Relaxed structures from a DFT study of gaseous Si(GeH3)F3; name: trifluoro(germyl)silane

They can include metastable forms and fragments. An ion may have rearranged or come apart. Learned potentials proposed many of the starting structures.

The neutral form of Si(GeH3)F3 (3 F, 1 Ge, 3 H and 1 Si atoms, singlet), relaxed in ωB97X-D3(BJ):
8
pbc="F F F"
Si 0.77 -0.302 -0.787
Ge -0.815 0.322 0.834
H -0.085 0.746 2.11
H -1.646 1.489 0.297
H -1.723 -0.873 1.126
F 1.794 0.868 -1.1
F 1.625 -1.554 -0.319
F 0.08 -0.695 -2.161

The cation of Si(GeH3)F3 (3 F, 1 Ge, 3 H and 1 Si atoms, charge +1, doublet), relaxed in ωB97X-D3(BJ):
8
pbc="F F F"
Si 0.772 -0.596 -0.832
Ge -0.852 0.661 0.92
H 0.228 1.01 1.931
H -1.328 1.731 -0.05
H -1.739 -0.547 1.177
F 1.818 0.496 -1.174
F 1.304 -1.787 0.006
F -0.203 -0.969 -1.978

The anion of Si(GeH3)F3 (3 F, 1 Ge, 3 H and 1 Si atoms, charge -1, doublet), relaxed in ωB97X-D3(BJ):
8
pbc="F F F"
Si 0.971 -0.019 -0.814
Ge -0.919 0.188 0.849
H -0.263 0.649 2.188
H -1.736 1.445 0.415
H -2.066 -0.799 1.357
F 2.291 0.483 -1.692
F 1.639 -1.393 -0.218
F 0.084 -0.555 -2.086

The neutral form of Si(GeH3)F2 (2 F, 1 Ge, 3 H and 1 Si atoms, doublet), relaxed in ωB97X-D3(BJ):
7
pbc="F F F"
Si 0.685 -0.428 -1.215
Ge -0.762 0.226 0.581
H 0.058 0.6 1.822
H -1.591 1.426 0.116
H -1.69 -0.949 0.899
F 1.709 0.775 -1.5
F 1.591 -1.65 -0.704

The cation of Si(GeH3)F2 (2 F, 1 Ge, 3 H and 1 Si atoms, charge +1, singlet), relaxed in ωB97X-D3(BJ):
7
pbc="F F F"
Si 0.904 -0.305 -0.826
Ge -0.846 0.282 0.756
H -0.005 0.576 1.988
H -1.474 1.479 0.067
H -1.649 -1.006 0.787
F 1.558 0.696 -1.811
F 1.512 -1.723 -0.962

The anion of Si(GeH3)F2 (2 F, 1 Ge, 3 H and 1 Si atoms, charge -1, singlet), relaxed in ωB97X-D3(BJ):
7
pbc="F F F"
Si 0.722 -0.47 -1.464
Ge -0.707 0.166 0.477
H -0.041 0.554 1.84
H -1.65 1.387 0.204
H -1.735 -0.934 0.905
F 1.74 0.858 -1.348
F 1.671 -1.561 -0.613
